Relaxed crystal structures

Mg3AsN (Pm-3m), relaxed in r2SCAN:
{"group": "Pm-3m", "cell": {"a": 4.197}, "sites": [["As", "1a", 0, 0, 0], ["N", "1b", 0.5, 0.5, 0.5], ["Mg", "3c", 0, 0.5, 0.5]]}

MgAl2N2 (P63/mmc), relaxed in r2SCAN:
{"group": "P6_3/mmc", "cell": {"a": 3.002, "c": 14.298}, "sites": [["Mg", "2a", 0, 0, 0], ["N", "4f", "1/3", "2/3", 0.0974], ["Al", "4f", "1/3", "2/3", 0.6587]]}

YbMg2N2 (P-3m1), relaxed in r2SCAN:
{"group": "P-3m1", "cell": {"a": 3.521, "c": 6.038}, "sites": [["Yb", "1a", 0, 0, 0], ["Mg", "2d", "1/3", "2/3", 0.6407], ["N", "2d", "1/3", "2/3", 0.265]]}

MgBe4N3 (P-3m1), relaxed in r2SCAN:
{"group": "P-3m1", "cell": {"a": 2.894, "c": 16.745}, "sites": [["Be", "2c", 0, 0, 0.0621], ["Be", "2d", "1/3", "2/3", 0.8448], ["Be", "2d", "1/3", "2/3", 0.2359], ["Be", "2d", "1/3", "2/3", 0.5394], ["Mg", "2c", 0, 0, 0.3481], ["N", "2d", "1/3", "2/3", 0.1283], ["N", "2d", "1/3", "2/3", 0.7361], ["N", "2d", "1/3", "2/3", 0.4321]]}

MgBe4N3 (P-3m1), no spin, relaxed in r2SCAN:
{"group": "P-3m1", "cell": {"a": 2.929, "c": 17.059}, "sites": [["Be", "2d", "1/3", "2/3", 0.0507], ["Be", "2d", "1/3", "2/3", 0.8406], ["Be", "2d", "1/3", "2/3", 0.2407], ["Be", "2d", "1/3", "2/3", 0.5383], ["Mg", "2c", 0, 0, 0.3507], ["N", "2d", "1/3", "2/3", 0.1398], ["N", "2d", "1/3", "2/3", 0.7306], ["N", "2d", "1/3", "2/3", 0.4338]]}

MgThN2 (R-3m), relaxed in r2SCAN:
{"group": "R-3m", "cell": {"a": 3.583, "c": 15.932}, "sites": [["Th", "3a", 0, 0, 0], ["Mg", "3b", 0, 0, 0.5], ["N", "6c", 0, 0, 0.2509]]}

Mg3AsN (Pnma), relaxed in r2SCAN:
{"group": "Pnma", "cell": {"a": 5.934, "b": 8.393, "c": 5.952}, "sites": [["As", "4c", 0.0018, 0.25, 0.9994], ["N", "4b", 0, 0, 0.5], ["Mg", "4c", 0.4992, 0.25, 0.0334], ["Mg", "8d", 0.2553, 0.0171, 0.7448]]}

Mg3AsN (Pm-3m), relaxed in r2SCANh:
{"group": "Pm-3m", "cell": {"a": 4.195}, "sites": [["As", "1a", 0, 0, 0], ["N", "1b", 0.5, 0.5, 0.5], ["Mg", "3c", 0, 0.5, 0.5]]}

MgSiN (P-3m1), relaxed in r2SCAN:
{"group": "P-3m1", "cell": {"a": 3.682, "c": 6.898}, "sites": [["Si", "2d", "1/3", "2/3", 0.0733], ["N", "2d", "1/3", "2/3", 0.3265], ["Mg", "2d", "1/3", "2/3", 0.6348]]}

Mg3AsN (P63/mmc), relaxed in r2SCAN:
{"group": "P6_3/mmc", "cell": {"a": 5.942, "c": 10.074}, "sites": [["As", "2a", 0, 0, 0], ["As", "2c", "1/3", "2/3", 0.25], ["N", "4f", "1/3", "2/3", 0.6102], ["Mg", "6g", 0.5, 0, 0], ["Mg", "6h", 0.8199, 0.6398, 0.25]]}

Mg3AsN (Cmcm), relaxed in r2SCAN:
{"group": "Cmcm", "cell": {"a": 3.381, "b": 11.458, "c": 7.976}, "sites": [["N", "4a", 0, 0, 0], ["As", "4c", 0, 0.2556, 0.25], ["Mg", "4c", 0, 0.9423, 0.25], ["Mg", "8f", 0, 0.6213, 0.0448]]}

Mg3AsN (I4/mcm), relaxed in r2SCAN:
{"group": "I4/mcm", "cell": {"a": 5.931, "c": 8.428}, "sites": [["Mg", "4a", 0, 0, 0.25], ["Mg", "8h", 0.2232, 0.7232, 0], ["As", "4b", 0, 0.5, 0.25], ["N", "4c", 0, 0, 0]]}
